Relaxed structures: Fdd2 Ag2O3(010) on I-42d CuGaS2(110)

4 cells of Ag2O3(010) on 2 of CuGaS2(110), with [001] along [1-10]; the film is strained by +3.6% and −0.1% in the plane and −1.9% along its normal. The learned potential PET-MAD placed the film on the substrate, for up to three pairs of terminations. DFT then relaxed up to 6 Å on each side of the interface, with the rest of the substrate held and the rest of the film rigid, and the same atoms of each slab alone.

The interface (56 Ag, 24 Cu, 24 Ga, 84 O and 48 S atoms), relaxed in r2SCAN+rVV10:
236
Lattice="4.3727 6.0972 0 -8.5019 6.0972 0 0 0 57.6" pbc="T T F"
S -3.189 2.337 7.109
S -5.254 8.434 7.109
S -7.486 5.406 7.433
S -1.048 5.406 7.433
Cu -1.369 3.237 7.962
Ga -5.573 6.471 7.954
Ga 0.864 6.471 7.954
Cu -3.434 9.334 7.962
Cu -6.149 8.968 9.13
Cu 0.289 8.968 9.13
S 0.088 2.283 9.341
S -4.242 5.25 9.309
S 2.195 5.25 9.309
Ga -2.126 6.092 9.306
Ga 4.312 6.092 9.306
S -1.976 8.38 9.341
S -3.174 2.287 11.175
Ga -1.013 3.061 11.185
S -7.455 5.346 11.192
S -1.018 5.346 11.192
Cu -5.294 6.093 11.17
Cu 1.143 6.093 11.17
S -5.239 8.384 11.175
Ga -3.078 9.158 11.185
Cu 0 0 13.061
S 0.029 2.285 13.063
Ga -4.251 3.049 13.061
Ga 2.186 3.049 13.061
S -4.22 5.337 13.059
S 2.218 5.337 13.059
Cu -2.065 6.097 13.061
S -2.035 8.382 13.063
S -3.187 2.288 14.939
Cu -1.032 3.049 14.937
S -1.003 5.334 14.935
Ga -5.283 6.097 14.937
Ga 1.154 6.097 14.937
S -5.252 8.385 14.939
Cu -3.097 9.146 14.937
S -3.067 11.431 14.935
Ga 0 0 16.813
S 0.031 2.288 16.811
Cu -4.251 3.049 16.813
Cu 2.186 3.049 16.813
S -4.221 5.334 16.814
S 2.216 5.334 16.814
Ga -2.065 6.097 16.813
S -2.033 8.385 16.811
Ga -1.032 3.049 18.688
S -7.438 5.337 18.69
S -1.001 5.337 18.69
Cu -5.283 6.097 18.688
Cu 1.154 6.097 18.688
S -5.254 8.382 18.687
S 1.183 8.382 18.687
Ga -3.097 9.146 18.688
Cu 0 0 20.564
S 0.029 2.285 20.566
Ga -4.251 3.049 20.564
Ga 2.186 3.049 20.564
S -4.22 5.337 20.562
S 2.218 5.337 20.562
Cu -2.065 6.097 20.564
S -2.035 8.382 20.566
S -3.187 2.288 22.442
Cu -1.032 3.049 22.44
S -1.003 5.334 22.438
Ga -5.283 6.097 22.44
Ga 1.154 6.097 22.44
S -5.252 8.385 22.442
Cu -3.097 9.146 22.44
S -3.067 11.431 22.438
S 0.045 2.256 24.296
Cu -4.224 3.071 24.32
S 2.221 5.27 24.275
S -4.204 5.358 24.31
Ga -2.045 6.125 24.331
S -2.004 8.411 24.277
Ga -4.13 12.17 24.333
Cu -6.281 9.075 24.386
Cu 1.144 6.087 26.109
Ga -1.071 3.018 26.15
S -7.377 5.33 26.192
S -1.019 5.293 26.211
Cu -5.25 6.181 26.173
S 1.148 8.365 26.172
Ga -3.089 9.114 26.173
S -5.231 8.46 26.318
S 2.688 5.831 27.745
S 0.459 2.654 27.836
S -4.42 4.925 27.84
S -2.111 7.843 27.786
Cu -8.059 6.421 28.208
Cu -2.305 5.286 28.328
Ga -0.046 8.75 28.299
Ga -5.834 9.71 28.354
O -4.122 9.697 29.198
O -2.947 2.135 29.336
O -6.446 6.705 29.25
O -0.713 5.125 29.366
Ag -5.779 4.912 29.792
Ag 1.625 6.202 29.77
Ag -3.561 7.82 29.758
Ag -0.549 3.159 29.869
O 2.036 4.191 30.139
O -3.033 5.907 30.136
O -0.878 9.073 30.107
O -0.212 1.262 30.391
Ag -6.831 7.586 31.028
Ag -4.604 10.612 30.968
Ag -3.509 3.103 31.052
Ag -1.292 6.115 31.06
O -4.809 7.874 31.405
O -2.647 10.98 31.459
O -1.592 3.485 31.596
O 0.638 6.504 31.557
O 3.23 5.64 32.539
O -2.108 7.243 32.548
O 1.037 2.647 32.581
O -4.306 4.193 32.555
Ag -4.072 6.859 33.006
Ag -1.902 9.914 33.017
Ag -0.913 2.316 33.074
Ag 1.287 5.36 33.058
O -2.779 2.087 33.634
O -0.575 5.147 33.635
O -5.932 6.65 33.593
O -3.757 9.681 33.607
Ag -3.177 3.916 34.22
Ag -0.982 6.971 34.213
Ag -6.317 8.479 34.209
Ag -4.139 11.518 34.2
O -0.305 1.307 34.674
O 1.881 4.355 34.674
O -3.463 5.88 34.674
O -1.277 8.928 34.674
O -1.884 3.592 35.749
O 0.302 6.64 35.749
O -5.042 8.165 35.749
O -2.856 11.213 35.749
Ag -1.606 1.6 36.201
Ag 0.581 4.649 36.201
Ag -4.763 6.173 36.201
Ag -2.577 9.222 36.201
O 0.962 2.805 36.794
O -4.382 4.33 36.794
O 3.149 5.854 36.794
O -2.195 7.378 36.794
Ag -2.521 4.556 37.394
Ag -7.865 6.08 37.394
Ag -0.334 7.604 37.394
Ag -5.678 9.129 37.394
O -0.558 4.947 37.839
O -5.902 6.471 37.839
O 1.628 7.995 37.839
O -3.716 9.519 37.839
O -0.071 1.139 38.91
O 2.115 4.188 38.91
O -3.229 5.712 38.91
O -1.042 8.761 38.91
Ag 0.151 3.795 39.358
Ag -5.193 5.319 39.358
Ag 2.337 6.844 39.358
Ag -3.007 8.368 39.358
O -1.708 3.564 39.964
O -7.053 5.088 39.964
O 0.478 6.613 39.964
O -4.866 8.137 39.964
Ag -2.092 5.412 40.55
Ag -7.436 6.936 40.55
Ag 0.095 8.46 40.55
Ag -5.249 9.985 40.55
O 0.788 2.831 41
O -4.556 4.355 41
O 2.974 5.88 41
O -2.37 7.404 41
O -0.791 5.116 42.076
O -6.135 6.64 42.076
O 1.395 8.165 42.076
O -3.949 9.689 42.076
Ag -0.513 3.125 42.527
Ag -5.857 4.649 42.527
Ag 1.674 6.173 42.527
Ag -3.67 7.698 42.527
O -0.131 1.281 43.121
O 2.056 4.33 43.121
O -3.288 5.854 43.121
O -1.102 8.903 43.121
Ag -3.614 3.031 43.72
Ag -1.428 6.08 43.72
Ag -6.772 7.604 43.72
Ag -4.585 10.653 43.72
O -1.651 3.422 44.166
O 0.535 6.471 44.166
O -4.809 7.995 44.166
O -2.623 11.044 44.166
O 1.022 2.663 45.237
O -4.322 4.188 45.237
O 3.208 5.712 45.237
O -2.136 7.236 45.237
Ag -0.939 2.287 45.7
Ag 1.247 5.336 45.7
Ag -4.097 6.86 45.7
Ag -1.911 9.909 45.7
O -2.804 2.082 46.283
O -0.617 5.131 46.283
O -5.962 6.655 46.283
O -3.775 9.704 46.283
Ag -3.189 3.919 46.887
Ag -1.003 6.968 46.887
Ag -6.347 8.492 46.887
Ag -4.16 11.541 46.887
O -0.32 1.315 47.36
O 1.866 4.363 47.36
O -3.478 5.887 47.36
O -1.292 8.936 47.36
O -1.855 3.648 48.372
O -7.199 5.173 48.372
O 0.332 6.697 48.372
O -5.012 8.221 48.372
Ag -1.603 1.705 48.932
Ag 0.584 4.753 48.932
Ag -4.76 6.278 48.932
Ag -2.574 9.326 48.932
O 1.029 2.951 49.693
O -4.315 4.475 49.693
O 3.215 5.999 49.693
O -2.129 7.524 49.693
Ag -2.401 4.846 49.986
Ag -7.745 6.37 49.986
Ag -0.215 7.894 49.986
Ag -5.559 9.419 49.986
O -2.729 2.144 50.478
O -0.543 5.193 50.478
O -5.887 6.717 50.478
O -3.7 9.766 50.478

The strained slab of Fdd2 Ag2O3(010) alone (56 Ag and 84 O atoms), relaxed in r2SCAN+rVV10:
140
Lattice="4.3727 6.0972 0 -8.5019 6.0972 0 0 0 34.56" pbc="T T F"
O -2.741 2.145 6.808
O -0.532 5.206 6.815
O -5.89 6.719 6.81
O -3.694 9.78 6.813
Ag -0.304 3.328 7.305
Ag -5.667 4.842 7.295
Ag 1.866 6.366 7.29
Ag -3.458 7.903 7.301
O -0.011 1.416 7.629
O 2.173 4.457 7.613
O -3.16 5.992 7.621
O -0.995 9.027 7.62
Ag -3.504 3.104 8.33
Ag -1.305 6.162 8.335
Ag -6.653 7.681 8.332
Ag -4.472 10.732 8.333
O -1.604 3.491 8.921
O -6.949 5.019 8.929
O 0.589 6.543 8.931
O -4.754 8.065 8.922
O 1.063 2.657 9.899
O -4.286 4.18 9.897
O 3.244 5.704 9.9
O -2.095 7.23 9.902
Ag -0.886 2.321 10.4
Ag 1.299 5.371 10.405
Ag -4.043 6.895 10.401
Ag -1.86 9.944 10.403
O -2.741 2.092 10.991
O -0.556 5.139 10.994
O -5.898 6.665 10.99
O -3.714 9.712 10.994
Ag -3.146 3.923 11.551
Ag -0.959 6.972 11.554
Ag -6.302 8.496 11.552
Ag -4.118 11.544 11.553
O -0.283 1.313 12.024
O 1.903 4.362 12.024
O -3.441 5.886 12.024
O -1.254 8.934 12.024
O -1.862 3.598 13.1
O 0.324 6.646 13.1
O -5.02 8.171 13.1
O -2.834 11.22 13.1
Ag -1.584 1.607 13.551
Ag 0.603 4.655 13.551
Ag -4.741 6.18 13.551
Ag -2.555 9.228 13.551
O 0.985 2.812 14.145
O -4.359 4.336 14.145
O 3.171 5.86 14.145
O -2.173 7.385 14.145
Ag -2.498 4.562 14.745
Ag -7.843 6.086 14.745
Ag -0.312 7.611 14.745
Ag -5.656 9.135 14.745
O -0.536 4.953 15.19
O -5.88 6.477 15.19
O 1.651 8.001 15.19
O -3.693 9.526 15.19
O -0.049 1.145 16.261
O 2.138 4.194 16.261
O -3.207 5.718 16.261
O -1.02 8.767 16.261
Ag 0.173 3.801 16.709
Ag -5.171 5.326 16.709
Ag 2.359 6.85 16.709
Ag -2.985 8.374 16.709
O -1.686 3.57 17.315
O -7.03 5.095 17.315
O 0.5 6.619 17.315
O -4.844 8.143 17.315
Ag -2.069 5.418 17.9
Ag -7.414 6.942 17.9
Ag 0.117 8.467 17.9
Ag -5.227 9.991 17.9
O 0.81 2.837 18.351
O -4.534 4.362 18.351
O 2.996 5.886 18.351
O -2.348 7.41 18.351
O -0.769 5.122 19.426
O -6.113 6.646 19.426
O 1.417 8.171 19.426
O -3.927 9.695 19.426
Ag -0.49 3.131 19.878
Ag -5.835 4.655 19.878
Ag 1.696 6.18 19.878
Ag -3.648 7.704 19.878
O -0.109 1.288 20.471
O 2.078 4.336 20.471
O -3.266 5.86 20.471
O -1.08 8.909 20.471
Ag -3.592 3.038 21.071
Ag -1.405 6.086 21.071
Ag -6.75 7.611 21.071
Ag -4.563 10.659 21.071
O -1.629 3.429 21.516
O 0.557 6.477 21.516
O -4.787 8.001 21.516
O -2.6 11.05 21.516
O 1.044 2.67 22.587
O -4.3 4.194 22.587
O 3.231 5.718 22.587
O -2.113 7.243 22.587
Ag -0.917 2.293 23.05
Ag 1.269 5.342 23.05
Ag -4.075 6.866 23.05
Ag -1.888 9.915 23.05
O -2.782 2.089 23.634
O -0.595 5.137 23.634
O -5.939 6.662 23.634
O -3.753 9.71 23.634
Ag -3.167 3.925 24.238
Ag -0.981 6.974 24.238
Ag -6.325 8.498 24.238
Ag -4.138 11.547 24.238
O -0.298 1.321 24.711
O 1.888 4.37 24.711
O -3.456 5.894 24.711
O -1.27 8.943 24.711
O -1.833 3.655 25.723
O -7.177 5.179 25.723
O 0.354 6.703 25.723
O -4.99 8.227 25.723
Ag -1.581 1.711 26.283
Ag 0.606 4.76 26.283
Ag -4.738 6.284 26.283
Ag -2.552 9.332 26.283
O 1.051 2.957 27.044
O -4.293 4.481 27.044
O 3.238 6.006 27.044
O -2.107 7.53 27.044
Ag -2.379 4.852 27.336
Ag -7.723 6.376 27.336
Ag -0.192 7.901 27.336
Ag -5.537 9.425 27.336
O -2.707 2.151 27.829
O -0.52 5.199 27.829
O -5.865 6.724 27.829
O -3.678 9.772 27.829
